Relaxed structures from a DFT study of Hf(NH2)I2 adsorbed on Hf/N-terminated HfN(100)

They can include metastable forms and reference structures, such as a clean host or a free molecule. Learned potentials proposed many of the starting structures, and made any amorphous part.

A slab (H2Hf41I2N41, net moment 0.4 μB), relaxed in rev-vdW-DF2 with the first 40 atoms held:
86
Lattice="10.1277 0 0 0 10.1277 0 0 0 25" pbc="T T F"
N 0.01 0 6
Hf 5.074 0 6
N 3.048 1.013 6
Hf 8.112 1.013 6
Hf 1.023 2.026 6
N 6.087 2.026 6
Hf 4.061 3.038 6
N 9.125 3.038 6
N 2.035 4.051 6
Hf 7.099 4.051 6
Hf 0.01 5.064 6
N 5.074 5.064 6
Hf 3.048 6.077 6
N 8.112 6.077 6
N 1.023 7.089 6
Hf 6.087 7.089 6
N 4.061 8.102 6
Hf 9.125 8.102 6
Hf 2.035 9.115 6
N 7.099 9.115 6
Hf 0.01 0 8.265
N 5.074 0 8.265
Hf 3.048 1.013 8.265
N 8.112 1.013 8.265
N 1.023 2.026 8.265
Hf 6.087 2.026 8.265
N 4.061 3.038 8.265
Hf 9.125 3.038 8.265
Hf 2.035 4.051 8.265
N 7.099 4.051 8.265
N 0.01 5.064 8.265
Hf 5.074 5.064 8.265
N 3.048 6.077 8.265
Hf 8.112 6.077 8.265
Hf 1.023 7.089 8.265
N 6.087 7.089 8.265
Hf 4.061 8.102 8.265
N 9.125 8.102 8.265
N 2.035 9.115 8.265
Hf 7.099 9.115 8.265
Hf 8.095 0.993 10.516
Hf 1.024 2.027 10.515
Hf 4.069 3.05 10.52
Hf 7.088 4.083 10.525
Hf 10.122 5.076 10.517
Hf 3.079 6.08 10.52
Hf 9.09 8.089 10.526
Hf 2.049 9.106 10.521
Hf 5.081 10.099 10.527
N 3.053 1.011 10.564
N 6.085 2.027 10.572
N 9.117 3.032 10.554
N 2.034 4.058 10.56
N 5.078 5.068 10.576
N 8.115 6.075 10.552
N 1.02 7.09 10.564
N 4.065 8.098 10.562
N 7.093 9.112 10.566
N 0.01 10.122 10.564
Hf 6.089 7.091 10.656
Hf 0.007 0.003 12.706
Hf 3.039 1.02 12.707
Hf 6.086 2.022 12.716
Hf 9.129 3.03 12.689
Hf 2.019 4.042 12.702
Hf 1.031 7.09 12.701
N 5.056 0.032 12.793
N 8.124 1.053 12.782
N 1.017 2.02 12.838
N 7.111 4.018 12.797
Hf 5.029 5.005 12.841
N 0.029 5.053 12.818
N 3.01 6.055 12.775
Hf 8.152 6.053 12.848
Hf 4.008 8.121 12.819
N 9.151 8.108 12.793
N 1.995 9.133 12.789
Hf 7.115 9.167 12.842
N 4.047 3.022 12.852
N 6.091 7.087 12.853
Hf 6.053 7.024 14.93
N 7.962 6.016 15.128
H 7.902 5.049 15.468
H 8.704 6.493 15.651
I 3.538 8.094 15.813
I 7.458 9.522 15.801

A slab (H2Hf41I2N41), relaxed in rev-vdW-DF2 with the first 40 atoms held:
86
Lattice="10.1277 0 0 0 10.1277 0 0 0 25" pbc="T T F"
N 0.01 0 6
Hf 5.074 0 6
N 3.048 1.013 6
Hf 8.112 1.013 6
Hf 1.023 2.026 6
N 6.087 2.026 6
Hf 4.061 3.038 6
N 9.125 3.038 6
N 2.035 4.051 6
Hf 7.099 4.051 6
Hf 0.01 5.064 6
N 5.074 5.064 6
Hf 3.048 6.077 6
N 8.112 6.077 6
N 1.023 7.089 6
Hf 6.087 7.089 6
N 4.061 8.102 6
Hf 9.125 8.102 6
Hf 2.035 9.115 6
N 7.099 9.115 6
Hf 0.01 0 8.265
N 5.074 0 8.265
Hf 3.048 1.013 8.265
N 8.112 1.013 8.265
N 1.023 2.026 8.265
Hf 6.087 2.026 8.265
N 4.061 3.038 8.265
Hf 9.125 3.038 8.265
Hf 2.035 4.051 8.265
N 7.099 4.051 8.265
N 0.01 5.064 8.265
Hf 5.074 5.064 8.265
N 3.048 6.077 8.265
Hf 8.112 6.077 8.265
Hf 1.023 7.089 8.265
N 6.087 7.089 8.265
Hf 4.061 8.102 8.265
N 9.125 8.102 8.265
N 2.035 9.115 8.265
Hf 7.099 9.115 8.265
Hf 8.126 1.033 10.518
Hf 1.016 2.06 10.528
Hf 4.045 3.048 10.521
Hf 7.132 4.06 10.525
Hf 3.014 6.07 10.524
Hf 6.101 7.078 10.515
Hf 9.139 8.076 10.521
Hf 2.024 9.105 10.522
Hf 5.068 10.126 10.514
N 0.009 0.004 10.571
N 3.04 1.015 10.559
N 6.085 2.029 10.564
N 9.13 3.042 10.565
N 2.04 4.054 10.554
N 5.075 5.063 10.559
N 8.118 6.075 10.56
N 1.018 7.085 10.578
N 4.062 8.093 10.561
N 7.104 9.122 10.563
Hf 0.01 5.063 10.657
Hf 0.005 0.015 12.718
Hf 3.054 1.001 12.699
Hf 6.079 2.021 12.704
Hf 5.078 5.068 12.694
Hf 4.068 8.111 12.705
Hf 7.095 9.118 12.703
N 5.075 0.003 12.837
N 8.088 0.977 12.783
N 1.039 2.009 12.794
N 4.084 3.031 12.82
Hf 9.091 2.993 12.841
Hf 2.079 4.034 12.85
N 7.066 4.04 12.792
N 3.082 6.093 12.795
Hf 8.065 6.11 12.816
N 6.047 7.106 12.785
Hf 1.046 7.165 12.848
N 9.114 8.146 12.776
N 0.013 5.063 12.857
N 2.041 9.138 12.856
Hf 0.042 5.136 14.929
N 1.994 4.213 15.13
H 2.729 4.849 15.462
H 2.065 3.338 15.66
I 9.02 2.499 15.798
I 7.793 6.487 15.807
